Relaxed surfaces of MgNi6Si4 (P-6m2)

Miller indices refer to the conventional cell with roughly a = 6.5 Å, c = 3.5 Å. A slab's termination, or an adsorbate's site, needn't be the most stable one. Unless it was free, the lattice is the bulk crystal's, which may come from another functional.

A (20-21) slab (4 Mg, 24 Ni and 16 Si atoms), relaxed in r2SCAN with the first 24 atoms held:
44
Lattice="6.5976 0 0 3.2988 9.0527 0 0 0 22.2867" pbc="T T F"
Si 6.598 7.876 5.914
Ni 6.598 5.66 6.232
Ni 3.299 2.951 6.442
Ni 2.026 0.634 6.502
Ni 4.572 0.634 6.502
Mg 6.598 2.788 6.604
Si 2.02 4.807 6.722
Si 4.578 4.807 6.722
Ni 4.636 7.149 6.903
Ni 8.559 7.149 6.903
Si 3.299 9.019 7.093
Si 3.299 1.521 8.126
Ni 6.598 8.265 8.183
Ni 3.299 5.698 8.555
Ni 1.999 3.357 8.652
Ni 4.599 3.357 8.652
Mg 6.598 5.446 8.865
Ni 1.304 0.794 9.019
Ni 5.294 0.794 9.019
Si 4.713 7.495 9.128
Si 8.483 7.495 9.128
Si 6.598 2.711 9.445
Si 3.299 4.244 10.342
Ni 3.299 1.935 10.398
Ni 3.299 8.399 10.778
Ni 4.572 6.09 10.863
Ni 8.623 6.09 10.863
Mg 6.598 8.184 11.1
Ni 1.318 3.546 11.186
Ni 5.279 3.546 11.186
Si 1.368 1.197 11.35
Si 5.23 1.197 11.35
Si 6.598 5.419 11.646
Ni 3.299 4.678 12.698
Si 3.299 7.022 12.688
Ni 6.598 2.182 12.936
Ni 4.628 8.826 13.045
Ni 8.567 8.826 13.045
Mg 3.299 1.875 13.213
Ni 5.337 6.326 13.296
Ni 7.859 6.326 13.296
Si 5.325 4.025 13.529
Si 7.87 4.025 13.529
Si 6.598 8.154 13.879

A (20-21) slab (4 Mg, 24 Ni and 16 Si atoms), relaxed in r2SCAN with the first 23 atoms held:
44
Lattice="6.5976 0 0 3.2988 9.0527 0 0 0 22.2867" pbc="T T F"
Si 6.598 8.129 5.916
Si 5.332 3.993 6.24
Si 7.863 3.993 6.24
Ni 5.329 6.297 6.468
Ni 7.866 6.297 6.468
Mg 3.299 1.854 6.553
Ni 4.63 8.799 6.749
Ni 8.565 8.799 6.749
Ni 6.598 2.13 6.853
Ni 3.299 4.655 7.088
Si 3.299 7.001 7.11
Si 6.598 5.434 8.126
Si 1.414 1.165 8.442
Si 5.184 1.165 8.442
Ni 1.304 3.517 8.551
Ni 5.294 3.517 8.551
Mg 6.598 8.17 8.706
Ni 4.599 6.08 8.919
Ni 8.596 6.08 8.919
Ni 3.299 8.421 9.016
Ni 3.299 1.935 9.388
Si 3.299 4.244 9.445
Si 6.598 2.711 10.342
Si 4.654 7.519 10.644
Si 8.541 7.519 10.644
Ni 1.297 0.811 10.759
Ni 5.301 0.811 10.759
Mg 6.598 5.463 10.999
Ni 1.989 3.398 11.15
Ni 4.609 3.398 11.15
Ni 3.299 5.678 11.227
Ni 6.598 8.301 11.481
Si 3.299 1.56 11.662
Si 3.299 9.028 12.695
Ni 4.642 7.153 12.857
Ni 8.553 7.153 12.857
Si 2.019 4.814 13.086
Si 4.578 4.814 13.086
Mg 6.598 2.79 13.185
Ni 2.03 0.636 13.257
Ni 4.568 0.636 13.257
Ni 3.299 2.961 13.358
Ni 6.598 5.658 13.595
Si 6.598 7.88 13.795

A (20-21) slab with H added as an adsorbate (1 H, 4 Mg, 24 Ni and 16 Si atoms), relaxed in r2SCAN with the first 23 atoms held:
45
Lattice="6.5976 0 0 3.2988 9.0527 0 0 0 22.2867" pbc="T T F"
Si 6.598 8.129 5.916
Si 5.332 3.993 6.24
Si 7.863 3.993 6.24
Ni 5.329 6.297 6.468
Ni 7.866 6.297 6.468
Mg 3.299 1.854 6.553
Ni 4.63 8.799 6.749
Ni 8.565 8.799 6.749
Ni 6.598 2.13 6.853
Ni 3.299 4.655 7.088
Si 3.299 7.001 7.11
Si 6.598 5.434 8.126
Si 1.414 1.165 8.442
Si 5.184 1.165 8.442
Ni 1.304 3.517 8.551
Ni 5.294 3.517 8.551
Mg 6.598 8.17 8.706
Ni 4.599 6.08 8.919
Ni 8.596 6.08 8.919
Ni 3.299 8.421 9.016
Ni 3.299 1.935 9.388
Si 3.299 4.244 9.445
Si 6.598 2.711 10.342
Si 4.657 7.517 10.645
Si 8.539 7.517 10.645
Ni 1.288 0.809 10.782
Ni 5.31 0.809 10.782
Mg 6.598 5.463 10.991
Ni 1.994 3.393 11.146
Ni 4.604 3.393 11.146
Ni 3.299 5.68 11.228
Ni 6.598 8.296 11.484
Si 3.299 1.539 11.622
Si 3.299 9.032 12.745
Ni 4.631 7.144 12.867
Ni 8.564 7.144 12.867
Si 2.03 4.79 13.086
Si 4.567 4.79 13.086
Mg 6.598 2.781 13.159
Ni 2.059 0.631 13.312
Ni 4.538 0.631 13.312
Ni 3.299 2.91 13.35
Ni 6.598 5.598 13.585
Si 6.598 7.797 13.757
H 3.299 1.497 14.244

A (20-21) slab with H added as an adsorbate (1 H, 4 Mg, 24 Ni and 16 Si atoms), relaxed in r2SCAN with the first 24 atoms held:
45
Lattice="6.5976 0 0 3.2988 9.0527 0 0 0 22.2867" pbc="T T F"
Si 6.598 7.876 5.914
Ni 6.598 5.66 6.232
Ni 3.299 2.951 6.442
Ni 2.026 0.634 6.502
Ni 4.572 0.634 6.502
Mg 6.598 2.788 6.604
Si 2.02 4.807 6.722
Si 4.578 4.807 6.722
Ni 4.636 7.149 6.903
Ni 8.559 7.149 6.903
Si 3.299 9.019 7.093
Si 3.299 1.521 8.126
Ni 6.598 8.265 8.183
Ni 3.299 5.698 8.555
Ni 1.999 3.357 8.652
Ni 4.599 3.357 8.652
Mg 6.598 5.446 8.865
Ni 1.304 0.794 9.019
Ni 5.294 0.794 9.019
Si 4.713 7.495 9.128
Si 8.483 7.495 9.128
Si 6.598 2.711 9.445
Si 3.299 4.244 10.342
Ni 3.299 1.935 10.398
Ni 3.299 8.407 10.769
Ni 4.57 6.09 10.859
Ni 8.625 6.09 10.859
Mg 6.598 8.194 11.108
Ni 1.315 3.538 11.207
Ni 5.283 3.538 11.207
Si 1.379 1.195 11.345
Si 5.218 1.195 11.345
Si 6.598 5.436 11.632
Ni 3.299 4.719 12.707
Si 3.299 7.069 12.687
Ni 6.598 2.189 12.984
Ni 4.588 8.903 13.13
Ni 8.608 8.903 13.13
Mg 3.299 1.933 13.187
Ni 5.343 6.384 13.272
Ni 7.852 6.384 13.272
Si 5.324 4.083 13.527
Si 7.871 4.083 13.527
H 6.598 0.741 13.883
Si 6.598 8.223 13.854

A (20-21) slab with H added as an adsorbate (1 H, 4 Mg, 24 Ni and 16 Si atoms), relaxed in r2SCAN with the first 23 atoms held:
45
Lattice="6.5976 0 0 3.2988 9.0527 0 0 0 22.2867" pbc="T T F"
Si 6.598 8.129 5.916
Si 5.332 3.993 6.24
Si 7.863 3.993 6.24
Ni 5.329 6.297 6.468
Ni 7.866 6.297 6.468
Mg 3.299 1.854 6.553
Ni 4.63 8.799 6.749
Ni 8.565 8.799 6.749
Ni 6.598 2.13 6.853
Ni 3.299 4.655 7.088
Si 3.299 7.001 7.11
Si 6.598 5.434 8.126
Si 1.414 1.165 8.442
Si 5.184 1.165 8.442
Ni 1.304 3.517 8.551
Ni 5.294 3.517 8.551
Mg 6.598 8.17 8.706
Ni 4.599 6.08 8.919
Ni 8.596 6.08 8.919
Ni 3.299 8.421 9.016
Ni 3.299 1.935 9.388
Si 3.299 4.244 9.445
Si 6.598 2.711 10.342
Si 4.66 7.522 10.637
Si 8.535 7.522 10.637
Ni 1.294 0.81 10.76
Ni 5.303 0.81 10.76
Mg 6.598 5.474 10.985
Ni 1.975 3.408 11.163
Ni 4.623 3.408 11.163
Ni 3.299 5.686 11.206
Ni 6.597 8.298 11.469
Si 3.299 1.558 11.665
Si 3.298 8.979 12.701
Ni 4.666 7.109 12.856
Ni 8.528 7.109 12.856
Si 2.053 4.809 13.076
Si 4.545 4.809 13.074
Mg 6.6 2.706 13.178
Ni 2.029 0.601 13.253
Ni 4.568 0.601 13.253
Ni 3.298 2.939 13.362
Ni 6.597 5.556 13.667
Si 6.597 7.845 13.793
H 6.592 4.277 14.46

A (20-21) slab with CO added as an adsorbate (1 C, 4 Mg, 24 Ni, 1 O and 16 Si atoms), relaxed in r2SCAN with the first 23 atoms held:
46
Lattice="6.5976 0 0 3.2988 9.0527 0 0 0 22.2867" pbc="T T F"
Si 6.598 8.129 5.916
Si 5.332 3.993 6.24
Si 7.863 3.993 6.24
Ni 5.329 6.297 6.468
Ni 7.866 6.297 6.468
Mg 3.299 1.854 6.553
Ni 4.63 8.799 6.749
Ni 8.565 8.799 6.749
Ni 6.598 2.13 6.853
Ni 3.299 4.655 7.088
Si 3.299 7.001 7.11
Si 6.598 5.434 8.126
Si 1.414 1.165 8.442
Si 5.184 1.165 8.442
Ni 1.304 3.517 8.551
Ni 5.294 3.517 8.551
Mg 6.598 8.17 8.706
Ni 4.599 6.08 8.919
Ni 8.596 6.08 8.919
Ni 3.299 8.421 9.016
Ni 3.299 1.935 9.388
Si 3.299 4.244 9.445
Si 6.598 2.711 10.342
Si 4.659 7.513 10.645
Si 8.535 7.505 10.646
Ni 1.299 0.801 10.779
Ni 5.318 0.8 10.764
Mg 6.567 5.453 10.991
Ni 1.993 3.39 11.14
Ni 4.589 3.371 11.183
Ni 3.313 5.672 11.239
Ni 6.595 8.292 11.5
Si 3.302 1.519 11.619
Si 3.338 9.016 12.709
Ni 4.654 7.144 12.875
Ni 8.578 7.141 12.869
Mg 6.583 2.794 13.12
Si 2.006 4.805 13.063
Si 4.561 4.779 13.115
Ni 4.593 0.591 13.237
Ni 2.078 0.681 13.391
Ni 3.233 2.904 13.38
Ni 6.59 5.607 13.6
Si 6.622 7.811 13.782
C 2.554 1.947 14.8
O 2.394 1.916 15.954

A (20-21) slab with CO added as an adsorbate (1 C, 4 Mg, 24 Ni, 1 O and 16 Si atoms), relaxed in r2SCAN with the first 23 atoms held:
46
Lattice="6.5976 0 0 3.2988 9.0527 0 0 0 22.2867" pbc="T T F"
Si 6.598 8.129 5.916
Si 5.332 3.993 6.24
Si 7.863 3.993 6.24
Ni 5.329 6.297 6.468
Ni 7.866 6.297 6.468
Mg 3.299 1.854 6.553
Ni 4.63 8.799 6.749
Ni 8.565 8.799 6.749
Ni 6.598 2.13 6.853
Ni 3.299 4.655 7.088
Si 3.299 7.001 7.11
Si 6.598 5.434 8.126
Si 1.414 1.165 8.442
Si 5.184 1.165 8.442
Ni 1.304 3.517 8.551
Ni 5.294 3.517 8.551
Mg 6.598 8.17 8.706
Ni 4.599 6.08 8.919
Ni 8.596 6.08 8.919
Ni 3.299 8.421 9.016
Ni 3.299 1.935 9.388
Si 3.299 4.244 9.445
Si 6.598 2.711 10.342
Si 4.657 7.511 10.648
Si 8.539 7.511 10.648
Ni 1.284 0.799 10.782
Ni 5.313 0.799 10.782
Mg 6.598 5.454 10.988
Ni 2 3.382 11.157
Ni 4.598 3.382 11.157
Ni 3.299 5.674 11.239
Ni 6.598 8.289 11.499
Si 3.299 1.509 11.599
Si 3.299 9.034 12.752
Ni 4.629 7.146 12.877
Ni 8.566 7.146 12.877
Mg 6.598 2.788 13.133
Si 2.024 4.79 13.09
Si 4.573 4.79 13.09
Ni 2.071 0.64 13.344
Ni 4.527 0.64 13.344
Ni 3.299 2.895 13.345
Ni 6.598 5.582 13.605
Si 6.598 7.774 13.758
C 3.299 1.724 14.743
O 3.299 1.568 15.904

A (20-21) slab with CO added as an adsorbate (1 C, 4 Mg, 24 Ni, 1 O and 16 Si atoms), relaxed in r2SCAN with the first 23 atoms held:
46
Lattice="6.5976 0 0 3.2988 9.0527 0 0 0 22.2867" pbc="T T F"
Si 6.598 8.129 5.916
Si 5.332 3.993 6.24
Si 7.863 3.993 6.24
Ni 5.329 6.297 6.468
Ni 7.866 6.297 6.468
Mg 3.299 1.854 6.553
Ni 4.63 8.799 6.749
Ni 8.565 8.799 6.749
Ni 6.598 2.13 6.853
Ni 3.299 4.655 7.088
Si 3.299 7.001 7.11
Si 6.598 5.434 8.126
Si 1.414 1.165 8.442
Si 5.184 1.165 8.442
Ni 1.304 3.517 8.551
Ni 5.294 3.517 8.551
Mg 6.598 8.17 8.706
Ni 4.599 6.08 8.919
Ni 8.596 6.08 8.919
Ni 3.299 8.421 9.016
Ni 3.299 1.935 9.388
Si 3.299 4.244 9.445
Si 6.598 2.711 10.342
Si 4.66 7.519 10.638
Si 8.536 7.519 10.638
Ni 1.296 0.807 10.76
Ni 5.302 0.807 10.76
Ni 1.986 3.4 11.148
Ni 4.611 3.4 11.148
Mg 6.598 5.473 11.088
Ni 3.299 5.679 11.21
Ni 6.598 8.3 11.474
Si 3.299 1.557 11.661
Si 3.299 8.994 12.701
Ni 4.661 7.12 12.848
Ni 8.534 7.12 12.848
Si 2.018 4.803 13.074
Si 4.579 4.803 13.074
Mg 6.598 2.755 13.163
Ni 2.03 0.609 13.254
Ni 4.568 0.609 13.254
Ni 3.299 2.956 13.354
Si 6.598 7.861 13.805
Ni 6.598 5.611 13.9
C 6.598 5.246 15.638
O 6.598 4.991 16.751

A (20-21) slab (4 Mg, 24 Ni and 16 Si atoms), relaxed in HSE06+D4 with the first 23 atoms held:
44
Lattice="6.5976 0 0 3.2988 9.0527 0 0 0 22.2867" pbc="T T F"
Si 6.598 8.129 5.916
Si 5.332 3.993 6.24
Si 7.863 3.993 6.24
Ni 5.329 6.297 6.468
Ni 7.866 6.297 6.468
Mg 3.299 1.854 6.553
Ni 4.63 8.799 6.749
Ni 8.565 8.799 6.749
Ni 6.598 2.13 6.853
Ni 3.299 4.655 7.088
Si 3.299 7.001 7.11
Si 6.598 5.434 8.126
Si 1.414 1.165 8.442
Si 5.184 1.165 8.442
Ni 1.304 3.517 8.551
Ni 5.294 3.517 8.551
Mg 6.598 8.17 8.706
Ni 4.599 6.08 8.919
Ni 8.596 6.08 8.919
Ni 3.299 8.421 9.016
Ni 3.299 1.935 9.388
Si 3.299 4.244 9.445
Si 6.598 2.711 10.342
Si 4.644 7.538 10.618
Si 8.551 7.538 10.618
Ni 1.299 0.84 10.719
Ni 5.298 0.84 10.719
Mg 6.598 5.471 10.961
Ni 1.973 3.417 11.118
Ni 4.624 3.417 11.118
Ni 3.299 5.69 11.178
Ni 6.598 8.354 11.369
Si 3.299 1.605 11.671
Si 3.299 9.036 12.593
Ni 4.63 7.176 12.801
Ni 8.566 7.176 12.801
Si 2.032 4.85 13.047
Si 4.566 4.85 13.047
Mg 6.598 2.834 13.128
Ni 2.001 0.649 13.208
Ni 4.597 0.649 13.208
Ni 3.299 3.021 13.333
Ni 6.598 5.664 13.521
Si 6.598 7.889 13.651

A (20-21) slab with H added as an adsorbate (1 H, 4 Mg, 24 Ni and 16 Si atoms), relaxed in HSE06+D4 with the first 23 atoms held:
45
Lattice="6.5976 0 0 3.2988 9.0527 0 0 0 22.2867" pbc="T T F"
Si 6.598 8.129 5.916
Si 5.332 3.993 6.24
Si 7.863 3.993 6.24
Ni 5.329 6.297 6.468
Ni 7.866 6.297 6.468
Mg 3.299 1.854 6.553
Ni 4.63 8.799 6.749
Ni 8.565 8.799 6.749
Ni 6.598 2.13 6.853
Ni 3.299 4.655 7.088
Si 3.299 7.001 7.11
Si 6.598 5.434 8.126
Si 1.414 1.165 8.442
Si 5.184 1.165 8.442
Ni 1.304 3.517 8.551
Ni 5.294 3.517 8.551
Mg 6.598 8.17 8.706
Ni 4.599 6.08 8.919
Ni 8.596 6.08 8.919
Ni 3.299 8.421 9.016
Ni 3.299 1.935 9.388
Si 3.299 4.244 9.445
Si 6.598 2.711 10.342
Si 4.647 7.532 10.619
Si 8.548 7.532 10.619
Ni 1.289 0.835 10.749
Ni 5.309 0.835 10.749
Mg 6.598 5.475 10.958
Ni 1.979 3.411 11.114
Ni 4.618 3.411 11.114
Ni 3.299 5.686 11.18
Ni 6.598 8.345 11.37
Si 3.299 1.579 11.626
Si 3.299 9.022 12.643
Ni 4.62 7.147 12.816
Ni 8.576 7.147 12.816
Si 2.047 4.806 13.05
Si 4.55 4.806 13.05
Mg 6.598 2.795 13.112
Ni 2.038 0.625 13.269
Ni 4.56 0.625 13.269
Ni 3.299 2.938 13.333
Ni 6.598 5.578 13.525
Si 6.598 7.783 13.609
H 3.299 1.448 14.168

A (20-21) slab with H added as an adsorbate (1 H, 4 Mg, 24 Ni and 16 Si atoms), relaxed in HSE06+D4 with the first 23 atoms held:
45
Lattice="6.5976 0 0 3.2988 9.0527 0 0 0 22.2867" pbc="T T F"
Si 6.598 8.129 5.916
Si 5.332 3.993 6.24
Si 7.863 3.993 6.24
Ni 5.329 6.297 6.468
Ni 7.866 6.297 6.468
Mg 3.299 1.854 6.553
Ni 4.63 8.799 6.749
Ni 8.565 8.799 6.749
Ni 6.598 2.13 6.853
Ni 3.299 4.655 7.088
Si 3.299 7.001 7.11
Si 6.598 5.434 8.126
Si 1.414 1.165 8.442
Si 5.184 1.165 8.442
Ni 1.304 3.517 8.551
Ni 5.294 3.517 8.551
Mg 6.598 8.17 8.706
Ni 4.599 6.08 8.919
Ni 8.596 6.08 8.919
Ni 3.299 8.421 9.016
Ni 3.299 1.935 9.388
Si 3.299 4.244 9.445
Si 6.598 2.711 10.342
Si 4.649 7.532 10.611
Si 8.54 7.529 10.62
Ni 1.294 0.83 10.732
Ni 5.302 0.834 10.731
Mg 6.574 5.467 10.956
Ni 1.967 3.433 11.088
Ni 4.608 3.39 11.148
Ni 3.317 5.689 11.181
Ni 6.588 8.341 11.397
Si 3.283 1.58 11.651
Si 3.309 9.016 12.601
Ni 4.642 7.163 12.806
Ni 8.58 7.167 12.812
Si 2.06 4.86 13.028
Mg 6.743 2.794 13.147
Si 4.571 4.793 13.072
Ni 4.598 0.613 13.199
Ni 2.012 0.647 13.29
Ni 3.24 2.959 13.345
Ni 6.607 5.621 13.516
Si 6.612 7.838 13.653
H 2.192 1.987 14.18

A (20-21) slab with CO added as an adsorbate (1 C, 4 Mg, 24 Ni, 1 O and 16 Si atoms), relaxed in HSE06+D4 with the first 23 atoms held:
46
Lattice="6.5976 0 0 3.2988 9.0527 0 0 0 22.2867" pbc="T T F"
Si 6.598 8.129 5.916
Si 5.332 3.993 6.24
Si 7.863 3.993 6.24
Ni 5.329 6.297 6.468
Ni 7.866 6.297 6.468
Mg 3.299 1.854 6.553
Ni 4.63 8.799 6.749
Ni 8.565 8.799 6.749
Ni 6.598 2.13 6.853
Ni 3.299 4.655 7.088
Si 3.299 7.001 7.11
Si 6.598 5.434 8.126
Si 1.414 1.165 8.442
Si 5.184 1.165 8.442
Ni 1.304 3.517 8.551
Ni 5.294 3.517 8.551
Mg 6.598 8.17 8.706
Ni 4.599 6.08 8.919
Ni 8.596 6.08 8.919
Ni 3.299 8.421 9.016
Ni 3.299 1.935 9.388
Si 3.299 4.244 9.445
Si 6.598 2.711 10.342
Si 4.65 7.523 10.618
Si 8.543 7.515 10.625
Ni 1.299 0.819 10.748
Ni 5.318 0.82 10.731
Mg 6.572 5.465 10.954
Ni 1.979 3.402 11.113
Ni 4.598 3.381 11.158
Ni 3.312 5.673 11.2
Ni 6.593 8.323 11.402
Si 3.307 1.538 11.604
Si 3.331 9.009 12.627
Ni 8.588 7.138 12.828
Ni 4.646 7.153 12.827
Si 2.018 4.815 13.033
Mg 6.585 2.796 13.078
Si 4.542 4.798 13.079
Ni 4.607 0.583 13.203
Ni 2.059 0.693 13.338
Ni 3.234 2.918 13.351
Ni 6.587 5.583 13.549
Si 6.62 7.793 13.652
C 2.578 1.937 14.753
O 2.413 1.884 15.896

A (20-21) slab with CO added as an adsorbate (1 C, 4 Mg, 24 Ni, 1 O and 16 Si atoms), relaxed in HSE06+D4 with the first 23 atoms held:
46
Lattice="6.5976 0 0 3.2988 9.0527 0 0 0 22.2867" pbc="T T F"
Si 6.598 8.129 5.916
Si 5.332 3.993 6.24
Si 7.863 3.993 6.24
Ni 5.329 6.297 6.468
Ni 7.866 6.297 6.468
Mg 3.299 1.854 6.553
Ni 4.63 8.799 6.749
Ni 8.565 8.799 6.749
Ni 6.598 2.13 6.853
Ni 3.299 4.655 7.088
Si 3.299 7.001 7.11
Si 6.598 5.434 8.126
Si 1.414 1.165 8.442
Si 5.184 1.165 8.442
Ni 1.304 3.517 8.551
Ni 5.294 3.517 8.551
Mg 6.598 8.17 8.706
Ni 4.599 6.08 8.919
Ni 8.596 6.08 8.919
Ni 3.299 8.421 9.016
Ni 3.299 1.935 9.388
Si 3.299 4.244 9.445
Si 6.598 2.711 10.342
Si 4.647 7.52 10.626
Si 8.548 7.52 10.626
Ni 1.285 0.818 10.75
Ni 5.312 0.818 10.75
Mg 6.598 5.467 10.955
Ni 1.989 3.392 11.132
Ni 4.608 3.392 11.132
Ni 3.299 5.674 11.201
Ni 6.598 8.316 11.399
Si 3.299 1.526 11.582
Si 3.299 9.02 12.666
Ni 4.62 7.145 12.835
Ni 8.575 7.145 12.835
Mg 6.598 2.781 13.094
Si 2.042 4.799 13.06
Si 4.556 4.799 13.06
Ni 2.055 0.636 13.295
Ni 4.542 0.636 13.295
Ni 3.299 2.895 13.321
Ni 6.598 5.559 13.549
Si 6.598 7.754 13.629
C 3.299 1.71 14.697
O 3.299 1.536 15.843
